Relaxed crystal structures

MgSiO3 (Pbcn), relaxed in r2SCAN0:
{"group": "Pbcn", "cell": {"a": 9.212, "b": 8.678, "c": 5.288}, "sites": [["Mg", "4c", 0, 0.0961, 0.25], ["Mg", "4c", 0, 0.7379, 0.25], ["Si", "8d", 0.2076, 0.4089, 0.0661], ["O", "8d", 0.1183, 0.0938, 0.5781], ["O", "8d", 0.1231, 0.2503, 0.0695], ["O", "8d", 0.1507, 0.4755, 0.7901]]}

Ag3AuTe2 (I4132), relaxed in r2SCAN0:
{"group": "I4_132", "cell": {"a": 10.503}, "sites": [["Ag", "24f", 0.3619, 0, 0.25], ["Au", "8a", 0.125, 0.125, 0.125], ["Te", "16e", 0.2685, 0.2685, 0.2685]]}

Lu2MgS4 (Fd-3m), relaxed in r2SCAN0:
{"group": "Fd-3m", "origin": 2, "cell": {"a": 10.953}, "sites": [["Lu", "16c", 0, 0, 0], ["Mg", "8b", 0.375, 0.375, 0.375], ["S", "32e", 0.2445, 0.2445, 0.2445]]}

In4SnSe4 (Pa-3), relaxed in r2SCAN0:
{"group": "Pa-3", "cell": {"a": 12.837}, "sites": [["In", "8c", 0.225, 0.225, 0.225], ["In", "24d", 0.0344, 0.5667, 0.7254], ["Sn", "8c", 0.0996, 0.0996, 0.0996], ["Se", "8c", 0.4235, 0.4235, 0.4235], ["Se", "24d", 0.0757, 0.7407, 0.17]]}

Y3Au3Sb4 (I-43d), relaxed in r2SCAN0:
{"group": "I-43d", "cell": {"a": 9.865}, "sites": [["Y", "12a", 0.375, 0, 0.25], ["Au", "12b", 0.875, 0, 0.25], ["Sb", "16c", 0.0851, 0.0851, 0.0851]]}

La2Hf2O7 (Fd-3m), relaxed in r2SCAN0:
{"group": "Fd-3m", "origin": 2, "cell": {"a": 10.739}, "sites": [["La", "16c", 0, 0, 0], ["Hf", "16d", 0.5, 0.5, 0.5], ["O", "8a", 0.125, 0.125, 0.125], ["O", "48f", 0.42, 0.125, 0.125]]}
